Relaxed surfaces of AcCo2Si2 (P21/c)

Miller indices refer to the conventional cell with roughly a = 7.6 Å, b = 6.3 Å, c = 7.4 Å, beta = 92.2°. A slab's termination, or an adsorbate's site, needn't be the most stable one. Unless it was free, the lattice is the bulk crystal's, which may come from another functional.

A (110) slab (8 Ac, 16 Co and 16 Si atoms), relaxed in RPBE:
40
Lattice="7.4988 0 0 -0.5549 9.9283 0 0 0 24.3201" pbc="T T F"
Ac 3.009 9.631 8.053
Ac 7.123 4.949 8.183
Si 5.988 8.063 8.154
Si 2.039 2.6 8.459
Co 4.094 3.262 8.733
Co 0.552 8.181 8.964
Si 5.73 1.934 9.274
Si 2.163 6.76 9.595
Co 4.368 7.551 9.625
Si 4.182 5.281 9.701
Co 5.932 9.786 9.662
Co 1.964 4.468 9.798
Co 0.392 2.214 9.891
Si 1.171 0.131 10.178
Co 5.737 3.852 10.636
Co 2.177 8.674 11.018
Si 4.353 9.235 11.153
Si 0.441 3.95 11.403
Ac 6.846 7.01 11.452
Ac 3.301 2.151 11.624
Ac 3.088 5.983 12.697
Ac 7.042 1.124 12.868
Si 5.948 4.183 12.917
Si 1.481 8.826 13.167
Co 3.657 9.388 13.302
Co 0.652 4.282 13.684
Si 5.218 8.003 14.142
Co 5.997 5.92 14.429
Co 4.425 3.665 14.522
Si 2.207 2.853 14.619
Co 2.021 0.582 14.695
Si 4.226 1.373 14.725
Co -0.098 8.276 14.658
Si 0.659 6.2 15.046
Co 5.282 9.881 15.356
Co 2.295 4.872 15.587
Si 4.35 5.534 15.861
Ac 6.765 3.185 16.137
Si 0.401 0.071 16.166
Ac 2.825 8.431 16.267

A (110) slab with O added as an adsorbate (8 Ac, 16 Co, 1 O and 16 Si atoms), relaxed in RPBE with the first 23 atoms held:
41
Lattice="7.4988 0 0 -0.5549 9.9283 0 0 0 24.3201" pbc="T T F"
Ac 3.009 9.631 6.803
Ac 7.123 4.949 6.933
Si 5.988 8.063 6.904
Si 2.039 2.6 7.209
Co 4.094 3.262 7.483
Co 0.552 8.181 7.714
Si 5.73 1.934 8.024
Si 2.163 6.76 8.345
Co 4.368 7.551 8.375
Co 5.932 9.786 8.412
Co 1.964 4.468 8.548
Si 4.182 5.281 8.451
Co 0.392 2.214 8.641
Si 1.171 0.131 8.928
Co 5.737 3.852 9.386
Co 2.177 8.674 9.768
Si 4.353 9.235 9.903
Si 0.441 3.95 10.153
Ac 6.846 7.01 10.202
Ac 3.301 2.151 10.374
Ac 3.088 5.983 11.447
Ac 7.042 1.124 11.618
Si 5.948 4.183 11.667
Si 1.494 8.804 11.907
Co 3.658 9.401 12.048
Co 0.644 4.282 12.443
Si 5.164 8.01 12.958
Co 5.991 5.936 13.16
Co 4.406 3.699 13.278
Co -0.123 8.276 13.335
Co 1.994 0.584 13.363
Si 2.186 2.855 13.42
Si 4.199 1.373 13.479
Si 0.66 6.23 13.734
Co 5.886 0.007 14.092
Co 2.281 4.908 14.337
Si 4.327 5.608 14.572
Ac 6.69 3.184 14.88
Si -0.114 9.913 14.976
Ac 2.693 8.549 15.252
O 0.782 9.487 16.308
